Relaxed structures: F-43m ScAuSn(110) on Fm-3m PbTe(110)

1 cell of ScAuSn(110) on 1 of PbTe(110), with [1-10] along [1-10]; the film is strained by +0.9% and +0.9% in the plane and −0.5% along its normal. The learned potential PET-MAD placed the film on the substrate, for up to three pairs of terminations. DFT then relaxed up to 6 Å on each side of the interface, with the rest of the substrate held and the rest of the film rigid, and the same atoms of each slab alone.

The interface (10 Au, 10 Pb, 10 Sc, 10 Sn and 10 Te atoms), relaxed in r2SCAN+rVV10:
50
Lattice="4.6017 0 0 0 6.5078 0 0 0 57.6" pbc="T T F"
Te 2.298 6.439 6.931
Pb 2.299 3.416 7.108
Pb 0 6.506 9.038
Te 4.599 3.228 9.161
Te 2.301 0 11.572
Pb 2.301 3.254 11.572
Pb 0 0 13.873
Te 0 3.254 13.873
Te 2.301 0 16.174
Pb 2.301 3.254 16.174
Pb 0 0 18.474
Te 0 3.254 18.474
Te 2.301 0 20.775
Pb 2.301 3.254 20.775
Pb 0 0 23.076
Te 0 3.254 23.076
Te 2.3 0.038 25.295
Pb 2.301 3.233 25.279
Pb 0 0.016 27.757
Te 4.599 3.416 27.82
Sc 2.298 3.607 29.92
Sn 2.299 0.224 30.004
Au 4.598 1.891 30.223
Sc 4.598 0.254 32.331
Sn 4.599 3.571 32.346
Au 2.298 5.134 32.314
Sn 2.298 0.278 34.583
Au 4.598 1.895 34.582
Sc 2.299 3.516 34.582
Sc 4.6 0.262 36.851
Sn 4.599 3.532 36.851
Au 2.297 5.148 36.851
Sn 2.298 0.278 39.12
Au 4.598 1.895 39.119
Sc 2.299 3.516 39.119
Sc 4.6 0.262 41.387
Sn 4.599 3.532 41.388
Au 2.297 5.148 41.387
Sn 2.298 0.278 43.656
Au 4.598 1.895 43.656
Sc 2.299 3.516 43.656
Sc 4.6 0.262 45.924
Sn 4.599 3.532 45.925
Au 2.297 5.148 45.924
Sn 2.3 0.301 48.196
Au 4.601 1.931 48.18
Sc 2.3 3.506 48.204
Sc 0.001 0.204 50.347
Au 2.304 5.038 50.398
Sn 0.002 3.43 50.674

The strained slab of F-43m ScAuSn(110) alone (10 Au, 10 Sc and 10 Sn atoms), relaxed in r2SCAN+rVV10:
30
Lattice="4.6017 0 0 0 6.5078 0 0 0 34.56" pbc="T T F"
Sn 2.298 0.148 6.886
Au 4.599 1.804 7.216
Sc 2.298 3.449 7.186
Sc 4.598 0.244 9.343
Sn 4.598 3.561 9.344
Au 2.297 5.146 9.365
Sn 2.296 0.286 11.61
Au 4.596 1.902 11.609
Sc 2.297 3.523 11.609
Sc 4.598 0.27 13.877
Sn 4.597 3.54 13.878
Au 2.296 5.156 13.877
Sn 2.296 0.286 16.146
Au 4.596 1.902 16.146
Sc 2.297 3.523 16.146
Sc 4.598 0.27 18.414
Sn 4.597 3.54 18.415
Au 2.296 5.156 18.414
Sn 2.296 0.286 20.683
Au 4.596 1.902 20.682
Sc 2.297 3.523 20.683
Sc 4.598 0.27 22.951
Sn 4.597 3.54 22.951
Au 2.296 5.156 22.951
Sn 2.299 0.309 25.223
Au 4.599 1.939 25.207
Sc 2.299 3.513 25.23
Sc 0 0.211 27.374
Au 2.302 5.046 27.424
Sn 0.001 3.437 27.701
